Relaxed structures: P4/mbm Nb3Si2(100) on Pmn21 Cu2CdSiSe4(110)

3 cells of Nb3Si2(100) on 1 of Cu2CdSiSe4(110), with [010] along [001]; the film is strained by −0.2% and −2.4% in the plane and +1.1% along its normal. The learned potential PET-MAD placed the film on the substrate, for up to three pairs of terminations. DFT then relaxed up to 6 Å on each side of the interface, with the rest of the substrate held and the rest of the film rigid, and the same atoms of each slab alone.

The interface (10 Cd, 20 Cu, 36 Nb, 40 Se and 34 Si atoms), relaxed in r2SCAN+rVV10:
140
Lattice="6.5564 0 0 0 10.4746 0 0 0 51.84" pbc="T T F"
Se 2.696 9.761 6.663
Se 5.617 1.955 7.189
Cd 0.272 10.16 7.471
Cu 3.415 1.249 7.721
Se 2.519 6.276 7.784
Si 3.228 8.334 8.366
Se 5.539 8.141 8.472
Cu 0.368 6.187 8.584
Se 2.194 2.754 9.037
Si 6.462 2.562 9.209
Se 5.543 4.615 9.587
Cu 3.094 4.921 9.632
Cu 6.549 9.295 10.333
Se 2.402 9.072 10.405
Cd 3.235 1.104 10.85
Se 5.897 1.081 10.879
Se 2.626 5.514 11.884
Cd 6.533 5.529 11.868
Cu 3.278 7.798 12.267
Se 5.665 8.023 12.288
Cu 0 1.911 13.034
Se 2.387 1.969 13.252
Si 3.226 4.082 13.574
Se 5.519 3.952 13.727
Se 2.24 8.815 14.168
Si 6.504 8.686 14.321
Se 5.665 0.325 14.643
Cu 3.278 0.382 14.861
Se 2.387 4.745 15.606
Cu 0 4.97 15.628
Cd 3.255 7.239 16.027
Se 5.904 7.253 16.01
Cd 6.533 1.147 17.035
Se 2.626 1.133 17.051
Cu 3.278 3.417 17.434
Se 5.665 3.642 17.455
Cu 0 8.004 18.201
Se 2.387 8.062 18.419
Si 3.226 10.175 18.741
Se 5.519 10.046 18.893
Se 2.24 4.434 19.335
Si 6.504 4.304 19.488
Se 5.665 6.418 19.809
Cu 3.278 6.476 20.028
Se 2.387 0.363 20.773
Cu 0 0.588 20.794
Cd 3.255 2.858 21.194
Se 5.904 2.872 21.177
Se 2.626 7.226 22.218
Cd 6.533 7.24 22.202
Cu 3.278 9.51 22.601
Se 5.665 9.735 22.622
Cu 0 3.622 23.367
Se 2.387 3.68 23.586
Si 3.226 5.793 23.908
Se 5.519 5.664 24.06
Se 2.24 0.052 24.502
Si 6.504 10.398 24.654
Se 5.665 2.036 24.976
Cu 3.278 2.094 25.195
Se 2.387 6.456 25.94
Cu 0 6.681 25.961
Cd 3.247 8.944 26.348
Se 5.905 8.998 26.385
Se 2.456 2.963 27.248
Cd 6.379 2.652 27.455
Se 5.714 5.207 27.651
Cu 3.323 5.193 27.881
Cu 0.348 8.846 28.607
Se 2.611 9.702 28.801
Si 2.866 1.472 28.916
Si 0.197 6.644 29.157
Se 4.955 1.927 29.637
Se 2.492 6.486 29.779
Se 1.409 2.129 30.583
Cd 3.65 4.206 30.688
Se 6.174 5.511 31.236
Se 6.544 9.167 31.173
Cu 5.047 0.506 31.572
Cu 3.168 9.201 32.072
Nb 1.213 7.256 32.465
Nb 1.155 0.535 32.603
Nb 1.145 3.824 32.581
Si 3.65 0.584 33.328
Si 3.651 3.857 33.305
Si 3.685 7.328 33.264
Nb 5.584 9.15 33.769
Nb 5.667 2.188 33.879
Nb 5.589 5.652 33.85
Nb 2.334 2.177 34.832
Nb 2.346 5.652 34.771
Nb 2.373 9.155 34.807
Si 0.402 7.42 35.007
Si 0.384 0.379 35.073
Si 0.394 3.948 35.091
Nb 4.485 0.424 35.904
Nb 4.486 3.91 35.922
Nb 4.49 7.414 35.896
Si 2.038 0.413 36.796
Si 2.035 3.926 36.806
Si 2.033 7.406 36.775
Nb 0.082 2.165 37.099
Nb 0.079 5.67 37.095
Nb 0.075 9.141 37.089
Nb 3.349 2.172 38.164
Nb 3.349 5.663 38.164
Nb 3.349 9.155 38.164
Si 5.31 0.416 38.447
Si 5.31 3.907 38.447
Si 5.31 7.399 38.447
Nb 1.209 0.429 39.315
Nb 1.209 3.921 39.315
Nb 1.209 7.413 39.315
Si 3.666 0.441 40.183
Si 3.666 3.932 40.183
Si 3.666 7.424 40.183
Nb 5.639 2.175 40.449
Nb 5.639 5.667 40.449
Nb 5.639 9.159 40.449
Nb 2.338 2.183 41.518
Nb 2.338 5.674 41.518
Nb 2.338 9.166 41.518
Si 0.409 0.432 41.85
Si 0.409 3.924 41.85
Si 0.409 7.415 41.85
Nb 4.482 0.433 42.678
Nb 4.482 3.924 42.678
Nb 4.482 7.416 42.678
Si 1.999 0.433 43.679
Si 1.999 3.925 43.679
Si 1.999 7.416 43.679
Nb 0.049 2.179 43.78
Nb 0.049 5.67 43.78
Nb 0.049 9.162 43.78
Nb 3.543 2.178 44.715
Nb 3.543 5.669 44.715
Nb 3.543 9.161 44.715
Si 5.341 0.433 45.262
Si 5.341 3.925 45.262
Si 5.341 7.416 45.262

The strained slab of P4/mbm Nb3Si2(100) alone (36 Nb and 24 Si atoms), relaxed in r2SCAN+rVV10:
60
Lattice="6.5564 0 0 0 10.4746 0 0 0 25.6" pbc="T T F"
Nb 1.124 0.434 6.504
Nb 1.124 3.926 6.504
Nb 1.124 7.417 6.504
Si 3.681 0.435 6.957
Si 3.681 3.927 6.957
Si 3.681 7.418 6.957
Nb 5.581 2.181 7.676
Nb 5.581 5.672 7.676
Nb 5.581 9.164 7.676
Nb 2.3 2.181 8.45
Nb 2.3 5.673 8.45
Nb 2.3 9.164 8.45
Si 0.36 0.435 8.911
Si 0.36 3.926 8.911
Si 0.36 7.418 8.911
Nb 4.471 0.436 9.671
Nb 4.471 3.927 9.671
Nb 4.471 7.419 9.671
Si 2.05 0.436 10.561
Si 2.05 3.928 10.561
Si 2.05 7.419 10.561
Nb 0.092 2.179 10.892
Nb 0.092 5.671 10.892
Nb 0.092 9.162 10.892
Nb 3.357 2.184 11.942
Nb 3.357 5.676 11.942
Nb 3.357 9.167 11.942
Si 5.319 0.428 12.225
Si 5.319 3.92 12.225
Si 5.319 7.411 12.225
Nb 1.218 0.442 13.093
Nb 1.218 3.933 13.093
Nb 1.218 7.425 13.093
Si 3.674 0.453 13.961
Si 3.674 3.945 13.961
Si 3.674 7.436 13.961
Nb 5.647 2.188 14.226
Nb 5.647 5.68 14.226
Nb 5.647 9.171 14.226
Nb 2.346 2.195 15.295
Nb 2.346 5.686 15.295
Nb 2.346 9.178 15.295
Si 0.417 0.444 15.627
Si 0.417 3.936 15.627
Si 0.417 7.428 15.627
Nb 4.491 0.445 16.455
Nb 4.491 3.937 16.455
Nb 4.491 7.428 16.455
Si 2.008 0.446 17.457
Si 2.008 3.937 17.457
Si 2.008 7.429 17.457
Nb 0.058 2.191 17.558
Nb 0.058 5.683 17.558
Nb 0.058 9.175 17.558
Nb 3.552 2.19 18.493
Nb 3.552 5.682 18.493
Nb 3.552 9.173 18.493
Si 5.349 0.446 19.039
Si 5.349 3.937 19.039
Si 5.349 7.429 19.039

The interface (10 Cd, 20 Cu, 36 Nb, 40 Se and 34 Si atoms), relaxed in r2SCAN+rVV10:
140
Lattice="6.5564 0 0 0 10.4746 0 0 0 51.2" pbc="T T F"
Se 2.696 9.761 6.516
Se 5.617 1.955 7.042
Cd 0.272 10.16 7.323
Cu 3.415 1.249 7.574
Se 2.519 6.276 7.636
Si 3.228 8.334 8.219
Se 5.539 8.141 8.325
Cu 0.368 6.187 8.437
Se 2.194 2.754 8.889
Si 6.462 2.562 9.061
Se 5.543 4.615 9.44
Cu 3.094 4.921 9.484
Cu 6.549 9.295 10.185
Se 2.402 9.072 10.257
Cd 3.235 1.104 10.702
Se 5.897 1.081 10.731
Se 2.626 5.514 11.737
Cd 6.533 5.529 11.72
Cu 3.278 7.798 12.119
Se 5.665 8.023 12.141
Cu 0 1.911 12.886
Se 2.387 1.969 13.104
Si 3.226 4.082 13.426
Se 5.519 3.952 13.579
Se 2.24 8.815 14.02
Si 6.504 8.686 14.173
Se 5.665 0.325 14.495
Cu 3.278 0.382 14.713
Se 2.387 4.745 15.459
Cu 0 4.97 15.48
Cd 3.255 7.239 15.879
Se 5.904 7.253 15.863
Se 2.626 1.133 16.904
Cd 6.533 1.147 16.887
Cu 3.278 3.417 17.286
Se 5.665 3.642 17.308
Cu 0 8.004 18.053
Se 2.387 8.062 18.271
Si 3.226 10.175 18.593
Se 5.519 10.046 18.746
Se 2.24 4.434 19.187
Si 6.504 4.304 19.34
Se 5.665 6.418 19.662
Cu 3.278 6.476 19.88
Se 2.387 0.363 20.626
Cu 0 0.588 20.647
Cd 3.255 2.858 21.046
Se 5.904 2.872 21.029
Se 2.626 7.226 22.071
Cd 6.533 7.24 22.054
Cu 3.278 9.51 22.453
Se 5.665 9.735 22.475
Cu 0 3.622 23.22
Se 2.387 3.68 23.438
Si 3.226 5.793 23.76
Se 5.519 5.664 23.913
Se 2.24 0.052 24.354
Si 6.504 10.398 24.507
Se 5.665 2.036 24.829
Cu 3.278 2.094 25.047
Se 2.387 6.456 25.792
Cu 0 6.681 25.814
Cd 3.221 8.931 26.223
Se 5.85 8.947 26.194
Se 2.579 3.073 27.124
Cd 6.472 2.732 27.3
Se 5.858 5.294 27.655
Cu 3.467 5.24 27.77
Se 2.054 9.979 28.384
Cu 6.251 9.108 28.689
Si 2.921 1.557 28.791
Se 5.163 1.024 28.912
Si 0.249 6.883 29.12
Se 2.594 6.827 29.363
Cd 3.856 4.268 30.395
Se 1.381 2.189 30.546
Cu 2.684 9.039 30.577
Cu 5.488 1.863 31.127
Se 0.074 5.498 31.183
Se 0.195 9.248 31.225
Nb 1.651 0.532 32.601
Nb 1.7 3.906 32.599
Nb 1.583 7.387 32.586
Si 3.794 2.2 32.718
Si 3.702 9.201 32.678
Si 3.664 5.681 32.784
Nb 6.161 2.221 33.684
Nb 6.082 5.687 33.674
Nb 6.087 9.173 33.665
Si 2.074 2.199 34.531
Si 2.013 5.683 34.53
Si 2.031 9.17 34.476
Nb 3.96 7.429 34.841
Nb 4.003 0.444 34.854
Nb 4.006 3.943 34.856
Nb 0.75 0.445 35.921
Nb 0.746 3.943 35.938
Nb 0.727 7.433 35.918
Si 5.336 2.191 36.181
Si 5.32 5.694 36.188
Si 5.325 9.173 36.177
Nb 2.859 9.183 37.029
Nb 2.869 2.193 37.062
Nb 2.861 5.692 37.059
Si 0.4 2.189 37.924
Si 0.4 5.681 37.924
Si 0.4 9.172 37.924
Nb 4.993 0.452 38.208
Nb 4.993 3.944 38.208
Nb 4.993 7.435 38.208
Nb 1.715 0.452 39.301
Nb 1.715 3.944 39.301
Nb 1.715 7.435 39.301
Si 3.676 2.188 39.584
Si 3.676 5.679 39.584
Si 3.676 9.171 39.584
Nb 6.135 2.194 40.435
Nb 6.135 5.686 40.435
Nb 6.135 9.177 40.435
Si 2.046 2.194 41.313
Si 2.046 5.685 41.313
Si 2.046 9.177 41.313
Nb 3.996 0.446 41.565
Nb 3.996 3.937 41.565
Nb 3.996 7.429 41.565
Nb 0.682 0.447 42.622
Nb 0.682 3.939 42.622
Nb 0.682 7.43 42.622
Si 5.292 2.192 42.934
Si 5.292 5.684 42.934
Si 5.292 9.175 42.934
Nb 2.818 2.189 43.828
Nb 2.818 5.68 43.828
Nb 2.818 9.172 43.828
Nb 4.87 0.446 44.739
Si 0.335 2.195 44.731
Nb 4.87 3.937 44.739
Si 0.335 5.687 44.731
Nb 4.87 7.429 44.739
Si 0.335 9.178 44.731

The strained slab of P4/mbm Nb3Si2(100) alone (36 Nb and 24 Si atoms), relaxed in r2SCAN+rVV10:
60
Lattice="6.5564 0 0 0 10.4746 0 0 0 25.6" pbc="T T F"
Nb 1.562 0.434 6.796
Si 3.636 2.18 6.767
Nb 1.562 3.926 6.796
Si 3.636 5.672 6.767
Nb 1.562 7.418 6.796
Si 3.636 9.164 6.767
Nb 6.095 2.18 7.699
Nb 6.096 5.672 7.699
Nb 6.096 9.163 7.699
Si 2.017 2.18 8.574
Si 2.017 5.672 8.574
Si 2.017 9.163 8.574
Nb 3.958 0.435 8.925
Nb 3.958 3.926 8.925
Nb 3.958 7.418 8.925
Nb 0.721 0.434 9.978
Nb 0.721 3.925 9.978
Nb 0.721 7.417 9.978
Si 5.32 2.181 10.222
Si 5.32 5.673 10.222
Si 5.32 9.164 10.222
Nb 2.853 2.181 11.096
Nb 2.853 5.673 11.096
Nb 2.853 9.164 11.096
Si 0.394 2.175 11.973
Si 0.394 5.667 11.973
Si 0.394 9.158 11.973
Nb 4.987 0.438 12.257
Nb 4.987 3.93 12.257
Nb 4.987 7.421 12.257
Nb 1.709 0.438 13.349
Nb 1.709 3.93 13.349
Nb 1.709 7.421 13.349
Si 3.671 2.174 13.632
Si 3.671 5.665 13.632
Si 3.671 9.157 13.632
Nb 6.129 2.18 14.484
Nb 6.129 5.671 14.484
Nb 6.129 9.163 14.484
Si 2.04 2.179 15.362
Si 2.04 5.671 15.362
Si 2.04 9.162 15.362
Nb 3.99 0.431 15.614
Nb 3.99 3.923 15.614
Nb 3.99 7.415 15.614
Nb 0.676 0.433 16.671
Nb 0.676 3.924 16.671
Nb 0.676 7.416 16.671
Si 5.286 2.178 16.983
Si 5.286 5.67 16.983
Si 5.286 9.161 16.983
Nb 2.813 2.175 17.877
Nb 2.813 5.666 17.877
Nb 2.813 9.158 17.877
Nb 4.864 0.432 18.787
Si 0.329 2.181 18.78
Nb 4.864 3.923 18.787
Si 0.329 5.673 18.78
Nb 4.864 7.415 18.787
Si 0.329 9.164 18.78

The interface (10 Cd, 20 Cu, 36 Nb, 40 Se and 34 Si atoms), relaxed in r2SCAN+rVV10:
140
Lattice="6.5564 0 0 0 10.4746 0 0 0 51.84" pbc="T T F"
Se 2.696 9.761 6.73
Se 5.617 1.955 7.256
Cd 0.272 10.16 7.538
Cu 3.415 1.249 7.788
Se 2.519 6.276 7.851
Si 3.228 8.334 8.433
Se 5.539 8.141 8.539
Cu 0.368 6.187 8.651
Se 2.194 2.754 9.103
Si 6.462 2.562 9.276
Se 5.543 4.615 9.654
Cu 3.094 4.921 9.699
Cu 6.549 9.295 10.399
Se 2.402 9.072 10.472
Cd 3.235 1.104 10.916
Se 5.897 1.081 10.946
Cd 6.533 5.529 11.934
Se 2.626 5.514 11.951
Cu 3.278 7.798 12.334
Se 5.665 8.023 12.355
Cu 0 1.911 13.1
Se 2.387 1.969 13.319
Si 3.226 4.082 13.641
Se 5.519 3.952 13.793
Se 2.24 8.815 14.235
Si 6.504 8.686 14.387
Se 5.665 0.325 14.709
Cu 3.278 0.382 14.928
Se 2.387 4.745 15.673
Cu 0 4.97 15.694
Cd 3.255 7.239 16.093
Se 5.904 7.253 16.077
Se 2.626 1.133 17.118
Cd 6.533 1.147 17.101
Cu 3.278 3.417 17.501
Se 5.665 3.642 17.522
Cu 0 8.004 18.267
Se 2.387 8.062 18.486
Si 3.226 10.175 18.808
Se 5.519 10.046 18.96
Se 2.24 4.434 19.402
Si 6.504 4.304 19.554
Se 5.665 6.418 19.876
Cu 3.278 6.476 20.095
Se 2.387 0.363 20.84
Cu 0 0.588 20.861
Se 5.904 2.872 21.244
Cd 3.255 2.858 21.261
Se 2.626 7.226 22.285
Cd 6.533 7.24 22.268
Cu 3.278 9.51 22.668
Se 5.665 9.735 22.689
Cu 0 3.622 23.434
Se 2.387 3.68 23.653
Si 3.226 5.793 23.974
Se 5.519 5.664 24.127
Se 2.24 0.052 24.569
Si 6.504 10.398 24.721
Se 5.665 2.036 25.043
Cu 3.278 2.094 25.262
Se 2.387 6.456 26.007
Cu 0 6.681 26.028
Cd 3.256 8.933 26.396
Se 5.894 8.998 26.466
Se 2.506 2.848 27.401
Cd 6.359 2.803 27.566
Se 5.637 5.435 27.798
Cu 3.259 5.052 27.904
Se 2.257 9.689 28.723
Cu 6.387 9.78 28.786
Si 3.049 1.276 29.006
Se 2.251 6.588 29.428
Se 5.265 1.33 29.534
Si 6.547 6.259 29.747
Se 1.657 2.074 30.709
Se 5.779 8.205 30.676
Cd 3.253 4.517 30.822
Se 5.951 4.553 31.117
Cu 3.378 7.921 31.312
Cu 5.237 2.356 32.163
Si 2.934 2.588 32.738
Si 2.802 9.752 32.666
Si 2.713 6.225 32.819
Nb 0.934 8.004 33.08
Nb 0.944 0.941 33.187
Nb 0.927 4.451 33.218
Nb 4.108 0.921 34.238
Nb 4.11 4.465 34.186
Nb 4.081 7.942 34.175
Si 6.068 6.24 34.307
Si 6.035 9.674 34.279
Si 6.066 2.681 34.381
Nb 1.983 2.687 35.241
Nb 1.971 9.671 35.246
Nb 1.983 6.203 35.303
Si 4.445 2.705 36.128
Si 4.462 6.195 36.12
Si 4.452 9.662 36.129
Nb 6.387 0.947 36.447
Nb 6.395 4.445 36.448
Nb 6.402 7.941 36.428
Nb 3.128 0.949 37.514
Nb 3.126 4.441 37.511
Nb 3.131 7.931 37.521
Si 1.159 2.694 37.782
Si 1.155 6.19 37.793
Si 1.163 9.681 37.78
Nb 5.258 2.692 38.656
Nb 5.258 6.183 38.656
Nb 5.258 9.675 38.656
Si 2.801 2.703 39.524
Si 2.801 6.195 39.524
Si 2.801 9.686 39.524
Nb 0.837 0.948 39.808
Nb 0.837 4.439 39.808
Nb 0.837 7.931 39.808
Nb 4.141 0.953 40.845
Nb 4.141 4.444 40.845
Nb 4.141 7.936 40.845
Si 6.092 2.696 41.178
Si 6.092 6.188 41.178
Si 6.092 9.679 41.178
Nb 1.952 2.697 42.058
Nb 1.952 6.189 42.058
Nb 1.952 9.68 42.058
Si 4.405 2.698 42.81
Si 4.405 6.19 42.81
Si 4.405 9.681 42.81
Nb 6.367 0.952 43.277
Nb 6.367 4.444 43.277
Nb 6.367 7.935 43.277
Nb 3.081 0.952 44.082
Nb 3.081 4.444 44.082
Nb 3.081 7.935 44.082
Si 1.2 2.696 44.749
Si 1.2 6.187 44.749
Si 1.2 9.679 44.749
Nb 5.185 2.693 45.187
Nb 5.185 6.184 45.187
Nb 5.185 9.676 45.187

The strained slab of P4/mbm Nb3Si2(100) alone (36 Nb and 24 Si atoms), relaxed in r2SCAN+rVV10:
60
Lattice="6.5564 0 0 0 10.4746 0 0 0 25.6" pbc="T T F"
Si 2.791 2.767 6.537
Si 2.791 6.258 6.537
Si 2.791 9.75 6.537
Nb 1 1.021 7.093
Nb 1 4.513 7.093
Nb 1 8.004 7.093
Nb 4.075 1.021 8.032
Nb 4.075 4.513 8.032
Nb 4.075 8.004 8.032
Si 6.01 2.767 8.105
Si 6.01 6.258 8.105
Si 6.01 9.75 8.105
Nb 1.949 2.767 9.123
Nb 1.949 6.259 9.123
Nb 1.949 9.75 9.123
Si 4.439 2.767 9.951
Si 4.439 6.259 9.951
Si 4.439 9.75 9.951
Nb 6.368 1.021 10.293
Nb 6.368 4.512 10.293
Nb 6.368 8.004 10.293
Nb 3.117 1.022 11.363
Nb 3.117 4.514 11.363
Nb 3.117 8.005 11.363
Si 1.136 2.766 11.635
Si 1.136 6.258 11.635
Si 1.136 9.749 11.635
Nb 5.234 2.764 12.502
Nb 5.234 6.255 12.502
Nb 5.234 9.747 12.502
Si 2.778 2.775 13.37
Si 2.778 6.266 13.37
Si 2.778 9.758 13.37
Nb 0.814 1.019 13.654
Nb 0.814 4.511 13.654
Nb 0.814 8.002 13.654
Nb 4.118 1.024 14.691
Nb 4.118 4.516 14.691
Nb 4.118 8.007 14.691
Si 6.068 2.768 15.024
Si 6.068 6.259 15.024
Si 6.068 9.751 15.024
Nb 1.928 2.769 15.904
Nb 1.928 6.26 15.904
Nb 1.928 9.752 15.904
Si 4.381 2.77 16.656
Si 4.381 6.261 16.656
Si 4.381 9.753 16.656
Nb 6.344 1.024 17.124
Nb 6.344 4.515 17.124
Nb 6.344 8.007 17.124
Nb 3.058 1.024 17.929
Nb 3.058 4.515 17.929
Nb 3.058 8.007 17.929
Si 1.176 2.767 18.596
Si 1.176 6.259 18.596
Si 1.176 9.75 18.596
Nb 5.161 2.764 19.033
Nb 5.161 6.256 19.033
Nb 5.161 9.747 19.033
